Relaxed point defects in Ti2GaC (P63/mmc)

Each is one defect in a periodic cell, named by the atoms that it adds and removes. Nearby atoms may have rearranged, and its site needn't be the most stable one. Unless it was free, the lattice is the bulk crystal's, which may come from another functional.

O in place of one C atom (C23Ga24OTi48), relaxed in r2SCAN:
96
Lattice="-9.2041 -5.314 0 9.2041 -5.314 0 0 0 13.3574" pbc="T T T"
C -4.598 -7.968 0.001
C -1.524 -7.978 0.001
C 1.532 -7.979 0
O -9.2 -5.311 0.001
C -6.144 -5.311 0
C -3.064 -5.311 0.001
C 0.004 -5.312 0.001
C 3.072 -5.312 0.001
C 6.151 -5.311 0.001
C -4.599 -2.655 0.001
C -1.524 -2.645 0.001
C 1.533 -2.644 0.001
Ti -1.54 -9.735 1.144
Ti -6.128 -7.085 1.148
Ti -3.061 -7.085 1.143
Ti 0.004 -7.078 1.148
Ti 3.069 -7.084 1.142
Ti -7.656 -4.42 1.144
Ti -4.601 -4.428 1.142
Ti -1.53 -4.422 1.142
Ti 1.538 -4.422 1.142
Ti 4.61 -4.428 1.142
Ti -3.068 -1.771 1.148
Ti 0.004 -1.78 1.144
Ga -3.052 -8.862 3.336
Ga 0.003 -8.862 3.335
Ga -7.673 -6.195 3.335
Ga -4.59 -6.201 3.34
Ga -1.535 -6.187 3.34
Ga 1.539 -6.188 3.34
Ga 4.594 -6.2 3.34
Ga -6.145 -3.548 3.336
Ga -3.072 -3.549 3.34
Ga 0.004 -3.526 3.336
Ga 3.079 -3.55 3.34
Ga -1.528 -0.882 3.335
Ti -6.135 -7.085 5.534
Ti -3.067 -7.085 5.536
Ti 0.001 -7.085 5.534
Ti 3.069 -7.085 5.537
Ti -7.669 -4.428 5.537
Ti -4.601 -4.428 5.537
Ti -1.533 -4.427 5.537
Ti 1.535 -4.428 5.536
Ti 4.604 -4.428 5.537
Ti 7.671 -4.428 5.537
Ti -3.067 -1.771 5.534
Ti 0.001 -1.771 5.537
C -4.601 -7.971 6.68
C -1.533 -7.971 6.679
C 1.535 -7.971 6.68
C -6.135 -5.314 6.68
C -3.067 -5.314 6.68
C 0.001 -5.314 6.68
C 3.069 -5.314 6.68
C 6.138 -5.314 6.68
C -4.601 -2.657 6.68
C -1.533 -2.656 6.68
C 1.535 -2.656 6.679
C 0.001 0 6.679
Ti -3.067 -8.856 7.825
Ti 0.001 -8.857 7.822
Ti -4.601 -6.199 7.823
Ti -1.533 -6.2 7.823
Ti 1.535 -6.2 7.823
Ti 4.604 -6.199 7.823
Ti -6.135 -3.542 7.826
Ti -3.067 -3.542 7.823
Ti 0.001 -3.542 7.825
Ti 3.069 -3.542 7.823
Ti -1.532 -0.885 7.822
Ti 1.535 -0.885 7.822
Ga -1.526 -9.744 10.025
Ga -6.145 -7.077 10.023
Ga -3.073 -7.077 10.02
Ga 0.003 -7.097 10.023
Ga 3.078 -7.076 10.02
Ga -7.673 -4.43 10.025
Ga -4.589 -4.424 10.02
Ga -1.534 -4.437 10.02
Ga 1.539 -4.437 10.02
Ga 4.594 -4.424 10.02
Ga -3.053 -1.763 10.023
Ga 0.003 -1.764 10.025
Ti -3.068 -8.852 12.211
Ti 0.004 -8.843 12.215
Ti -7.657 -6.202 12.215
Ti -4.601 -6.196 12.217
Ti -1.53 -6.201 12.217
Ti 1.538 -6.201 12.217
Ti 4.61 -6.195 12.217
Ti -6.128 -3.538 12.211
Ti -3.06 -3.538 12.217
Ti 0.004 -3.545 12.211
Ti 3.069 -3.538 12.217
Ti -1.539 -0.889 12.214

Si in place of one C atom (C23Ga24SiTi48), relaxed in r2SCAN:
96
Lattice="-9.2041 -5.314 0 9.2041 -5.314 0 0 0 13.3574" pbc="T T T"
C -4.599 -7.969 0.001
C -1.547 -7.942 0.001
C 1.553 -7.942 0.001
Si -9.201 -5.312 0.001
C -6.101 -5.312 0.001
C -3.065 -5.312 0.001
C 0.003 -5.313 0.001
C 3.071 -5.312 0.001
C 6.107 -5.312 0.001
C -4.599 -2.656 0.001
C -1.547 -2.683 0.001
C 1.553 -2.683 0.001
Ti -6.13 -7.086 1.143
Ti -3.081 -7.069 1.147
Ti 0.003 -7.08 1.143
Ti 3.086 -7.069 1.147
Ti -4.579 -4.421 1.147
Ti -1.536 -4.447 1.147
Ti 1.542 -4.447 1.147
Ti 4.585 -4.421 1.147
Ti -3.069 -1.772 1.143
Ti -1.69 -9.649 1.243
Ti -7.508 -4.335 1.243
Ti 0.003 -1.953 1.243
Ga -4.615 -6.191 3.343
Ga -1.531 -6.213 3.343
Ga 1.535 -6.215 3.343
Ga 4.618 -6.19 3.343
Ga -3.052 -3.533 3.343
Ga 3.058 -3.533 3.343
Ga -3.135 -8.814 3.376
Ga 0.003 -8.832 3.351
Ga -7.647 -6.209 3.351
Ga 0.003 -3.622 3.376
Ga -6.063 -3.5 3.376
Ga -1.553 -0.897 3.352
Ti -1.531 -9.741 5.528
Ti -6.133 -7.084 5.543
Ti -3.066 -7.081 5.539
Ti 0.002 -7.083 5.543
Ti 3.071 -7.081 5.54
Ti -7.668 -4.427 5.528
Ti -4.597 -4.428 5.54
Ti -1.534 -4.429 5.539
Ti 1.539 -4.429 5.539
Ti 4.602 -4.428 5.539
Ti -3.066 -1.77 5.543
Ti 0.002 -1.769 5.528
C -4.6 -7.97 6.68
C -1.531 -7.972 6.68
C 1.535 -7.971 6.68
C -9.201 -5.312 6.68
C -6.136 -5.313 6.68
C -3.065 -5.313 6.679
C 0.003 -5.313 6.68
C 3.071 -5.313 6.679
C 6.141 -5.313 6.68
C -4.6 -2.656 6.68
C -1.53 -2.654 6.68
C 1.535 -2.654 6.68
Ti -3.066 -8.855 7.817
Ti 0.002 -8.856 7.832
Ti -7.668 -6.198 7.832
Ti -4.596 -6.197 7.82
Ti -1.534 -6.196 7.82
Ti 1.54 -6.196 7.82
Ti 4.601 -6.197 7.82
Ti -6.133 -3.541 7.817
Ti -3.066 -3.545 7.82
Ti 0.002 -3.542 7.817
Ti 3.071 -3.545 7.82
Ti -1.531 -0.884 7.831
Ga -1.552 -9.728 10.008
Ga -6.062 -7.124 9.983
Ga -3.051 -7.092 10.017
Ga 3.057 -7.092 10.017
Ga 0.004 -7.002 9.983
Ga -7.649 -4.416 10.008
Ga -4.614 -4.434 10.017
Ga -1.533 -4.412 10.017
Ga 1.536 -4.41 10.017
Ga 4.617 -4.436 10.017
Ga -3.134 -1.81 9.983
Ga 0.003 -1.794 10.008
Ti 0.003 -8.672 12.116
Ti -7.509 -6.29 12.116
Ti -1.69 -0.976 12.117
Ti -3.069 -8.853 12.216
Ti -4.579 -6.204 12.213
Ti -1.536 -6.178 12.213
Ti 1.542 -6.177 12.213
Ti 4.584 -6.204 12.213
Ti -3.081 -3.556 12.213
Ti 3.086 -3.556 12.213
Ti -6.129 -3.539 12.216
Ti 0.003 -3.546 12.216

B in place of one C atom (BC23Ga24Ti48), relaxed in r2SCAN:
96
Lattice="-9.2041 -5.314 0 9.2041 -5.314 0 0 0 13.3574" pbc="T T T"
C -1.539 -7.962 0
C 1.539 -7.962 0
C -6.126 -5.314 0
C -3.068 -5.314 0
C 0 -5.314 0
C 3.068 -5.314 0
C 6.126 -5.314 0
C -4.602 -2.657 0
C -1.539 -2.666 0
C 1.539 -2.666 0
C 4.602 -2.657 0
B 0 0 0
Ti -3.072 -7.082 1.144
Ti 0 -7.087 1.142
Ti 3.072 -7.082 1.144
Ti -4.597 -4.426 1.144
Ti -1.535 -4.433 1.144
Ti 1.535 -4.433 1.144
Ti 4.597 -4.426 1.144
Ti -3.067 -1.771 1.142
Ti 3.067 -1.771 1.142
Ti -7.636 -4.409 1.166
Ti 7.636 -4.409 1.166
Ti 0 -1.811 1.166
Ga 0 -8.85 3.344
Ga -4.609 -6.197 3.34
Ga -1.533 -6.207 3.34
Ga 1.533 -6.207 3.34
Ga 4.609 -6.197 3.34
Ga 0 -3.561 3.347
Ga -6.12 -3.533 3.347
Ga -3.063 -3.538 3.34
Ga 3.063 -3.538 3.34
Ga 6.12 -3.533 3.347
Ga -1.54 -0.889 3.344
Ga 1.54 -0.889 3.344
Ti -3.068 -7.085 5.535
Ti 0 -7.085 5.537
Ti 3.068 -7.085 5.535
Ti -7.67 -4.428 5.533
Ti -4.601 -4.429 5.535
Ti -1.535 -4.429 5.535
Ti 1.535 -4.429 5.535
Ti 4.601 -4.429 5.535
Ti 7.67 -4.428 5.533
Ti -3.068 -1.771 5.537
Ti 0 -1.771 5.533
Ti 3.068 -1.771 5.537
C -1.534 -7.971 6.679
C 1.534 -7.971 6.679
C -6.136 -5.314 6.679
C -3.068 -5.314 6.679
C 0 -5.314 6.679
C 3.068 -5.314 6.679
C 6.136 -5.314 6.679
C -4.602 -2.657 6.679
C -1.534 -2.657 6.679
C 1.534 -2.657 6.679
C 4.602 -2.657 6.679
C 0 0 6.679
Ti 0 -8.857 7.825
Ti -4.601 -6.199 7.822
Ti -1.535 -6.199 7.822
Ti 1.535 -6.199 7.822
Ti 4.601 -6.199 7.822
Ti -6.136 -3.543 7.82
Ti -3.068 -3.543 7.822
Ti 0 -3.543 7.82
Ti 3.068 -3.543 7.822
Ti 6.136 -3.543 7.82
Ti -1.534 -0.886 7.825
Ti 1.534 -0.886 7.825
Ga -3.063 -7.09 10.018
Ga 0 -7.067 10.01
Ga 3.063 -7.09 10.018
Ga -7.664 -4.425 10.013
Ga -4.609 -4.431 10.018
Ga -1.533 -4.421 10.018
Ga 1.533 -4.421 10.018
Ga 4.609 -4.431 10.018
Ga 7.664 -4.425 10.013
Ga -3.084 -1.781 10.01
Ga 0 -1.778 10.013
Ga 3.084 -1.781 10.01
Ti 0 -8.817 12.192
Ti -4.597 -6.202 12.213
Ti -1.535 -6.195 12.213
Ti 1.535 -6.195 12.213
Ti 4.597 -6.202 12.213
Ti -6.137 -3.543 12.216
Ti -3.072 -3.546 12.213
Ti 0 -3.541 12.216
Ti 3.072 -3.546 12.213
Ti 6.137 -3.543 12.216
Ti -1.568 -0.905 12.192
Ti 1.568 -0.905 12.192

Cl in place of one C atom (C23ClGa24Ti48), relaxed in r2SCAN:
96
Lattice="-9.2041 -5.314 0 9.2041 -5.314 0 0 0 13.3574" pbc="T T T"
C -1.54 -7.96 0
C 1.54 -7.96 0
C -6.123 -5.314 0
C -3.068 -5.314 0
C 0 -5.314 0
C 3.068 -5.314 0
C 6.123 -5.314 0
C -4.602 -2.657 0
C -1.54 -2.668 0
C 1.54 -2.668 0
C 4.602 -2.657 0
Cl 0 0 0
Ti -3.075 -7.074 1.143
Ti 0 -7.063 1.149
Ti 3.075 -7.074 1.143
Ti -4.589 -4.428 1.143
Ti -1.54 -4.44 1.143
Ti 1.54 -4.44 1.143
Ti 4.589 -4.428 1.143
Ti -3.087 -1.782 1.149
Ti 3.087 -1.782 1.149
Ti -7.538 -4.352 1.225
Ti 7.538 -4.352 1.225
Ti 0 -1.924 1.225
Ga 0 -8.832 3.347
Ga -4.598 -6.198 3.342
Ga -1.537 -6.197 3.342
Ga 1.537 -6.197 3.342
Ga 4.598 -6.198 3.342
Ga -3.068 -3.547 3.342
Ga 3.068 -3.547 3.342
Ga -1.556 -0.898 3.347
Ga 1.556 -0.898 3.347
Ga 0 -3.588 3.364
Ga -6.097 -3.52 3.364
Ga 6.097 -3.52 3.364
Ti -3.068 -7.083 5.538
Ti 0 -7.085 5.539
Ti 3.068 -7.083 5.538
Ti -7.671 -4.429 5.528
Ti -4.6 -4.43 5.538
Ti -1.536 -4.429 5.538
Ti 1.536 -4.429 5.538
Ti 4.6 -4.43 5.538
Ti 7.671 -4.429 5.528
Ti -3.069 -1.772 5.539
Ti 0 -1.77 5.528
Ti 3.069 -1.772 5.539
C -1.533 -7.973 6.679
C 1.533 -7.973 6.679
C -6.139 -5.314 6.679
C -3.068 -5.314 6.679
C 0 -5.314 6.679
C 3.068 -5.314 6.679
C 6.139 -5.314 6.679
C -4.602 -2.657 6.679
C -1.533 -2.655 6.679
C 1.533 -2.655 6.679
C 4.602 -2.657 6.679
C 0 0 6.679
Ti 0 -8.858 7.829
Ti -4.6 -6.198 7.819
Ti -1.536 -6.199 7.819
Ti 1.536 -6.199 7.819
Ti 4.6 -6.198 7.819
Ti -6.135 -3.542 7.818
Ti -3.068 -3.545 7.819
Ti 0 -3.543 7.818
Ti 3.068 -3.545 7.819
Ti 6.135 -3.542 7.818
Ti -1.533 -0.885 7.829
Ti 1.533 -0.885 7.829
Ga -3.068 -7.081 10.015
Ga 3.068 -7.081 10.015
Ga 0 -7.04 9.993
Ga -7.648 -4.416 10.01
Ga -4.598 -4.43 10.015
Ga -1.537 -4.431 10.015
Ga 1.537 -4.431 10.015
Ga 4.598 -4.43 10.015
Ga 7.648 -4.416 10.01
Ga -3.107 -1.794 9.993
Ga 0 -1.796 10.01
Ga 3.107 -1.794 9.993
Ti 0 -8.704 12.132
Ti -1.666 -0.962 12.132
Ti 1.666 -0.962 12.132
Ti -4.589 -6.2 12.214
Ti -1.54 -6.188 12.214
Ti 1.54 -6.188 12.214
Ti 4.589 -6.2 12.214
Ti -3.075 -3.554 12.214
Ti 0 -3.565 12.208
Ti 3.075 -3.554 12.214
Ti -6.117 -3.532 12.208
Ti 6.117 -3.532 12.208

H in place of one C atom (C23Ga24HTi48), relaxed in r2SCAN:
96
Lattice="-9.2041 -5.314 0 9.2041 -5.314 0 0 0 13.3574" pbc="T T T"
C -1.532 -7.975 0
C 1.532 -7.975 0
C -6.141 -5.314 0
C -3.068 -5.314 0
C 0 -5.314 0
C 3.068 -5.314 0
C 6.141 -5.314 0
C -4.602 -2.657 0
C -1.532 -2.653 0
C 1.532 -2.653 0
C 4.602 -2.657 0
H 0 0 0
Ti -3.065 -7.092 1.139
Ti 0 -7.103 1.144
Ti 3.065 -7.092 1.139
Ti -4.609 -4.428 1.139
Ti -1.53 -4.422 1.139
Ti 1.53 -4.422 1.139
Ti 4.609 -4.428 1.139
Ti -3.053 -1.763 1.144
Ti 3.053 -1.763 1.144
Ti -7.622 -4.4 1.18
Ti 7.622 -4.4 1.18
Ti 0 -1.827 1.18
Ga 0 -8.861 3.345
Ga -4.598 -6.198 3.336
Ga -1.538 -6.197 3.336
Ga 1.538 -6.197 3.336
Ga 4.598 -6.198 3.336
Ga -6.151 -3.551 3.343
Ga 6.151 -3.551 3.343
Ga -3.069 -3.547 3.336
Ga 0 -3.526 3.343
Ga 3.069 -3.547 3.336
Ga -1.53 -0.883 3.345
Ga 1.53 -0.883 3.345
Ti -3.068 -7.085 5.535
Ti 0 -7.085 5.534
Ti 3.068 -7.085 5.535
Ti -7.67 -4.428 5.536
Ti -4.602 -4.429 5.535
Ti -1.534 -4.428 5.535
Ti 1.534 -4.428 5.535
Ti 4.602 -4.429 5.535
Ti 7.67 -4.428 5.536
Ti -3.068 -1.771 5.534
Ti 0 -1.771 5.536
Ti 3.068 -1.771 5.534
C -1.534 -7.97 6.679
C 1.534 -7.97 6.679
C -6.135 -5.314 6.679
C -3.068 -5.314 6.679
C 0 -5.314 6.679
C 3.068 -5.314 6.679
C 6.135 -5.314 6.679
C -4.602 -2.657 6.679
C -1.534 -2.658 6.679
C 1.534 -2.658 6.679
C 4.602 -2.657 6.679
C 0 0 6.679
Ti 0 -8.857 7.821
Ti -4.602 -6.199 7.822
Ti -1.534 -6.2 7.822
Ti 1.534 -6.2 7.822
Ti 4.602 -6.199 7.822
Ti -6.136 -3.543 7.823
Ti -3.068 -3.543 7.822
Ti 0 -3.543 7.823
Ti 3.068 -3.543 7.822
Ti 6.136 -3.543 7.823
Ti -1.534 -0.886 7.821
Ti 1.534 -0.886 7.821
Ga -3.069 -7.081 10.021
Ga 0 -7.102 10.014
Ga 3.069 -7.081 10.021
Ga -7.674 -4.431 10.012
Ga -4.598 -4.43 10.021
Ga -1.538 -4.431 10.021
Ga 1.538 -4.431 10.021
Ga 4.598 -4.43 10.021
Ga 7.674 -4.431 10.012
Ga -3.053 -1.763 10.014
Ga 0 -1.767 10.012
Ga 3.053 -1.763 10.014
Ti 0 -8.801 12.177
Ti -4.609 -6.2 12.218
Ti -1.53 -6.206 12.218
Ti 1.53 -6.206 12.218
Ti 4.609 -6.2 12.218
Ti -6.151 -3.551 12.213
Ti 6.151 -3.551 12.213
Ti -3.065 -3.536 12.218
Ti 0 -3.525 12.213
Ti 3.065 -3.536 12.218
Ti -1.582 -0.914 12.177
Ti 1.582 -0.914 12.177
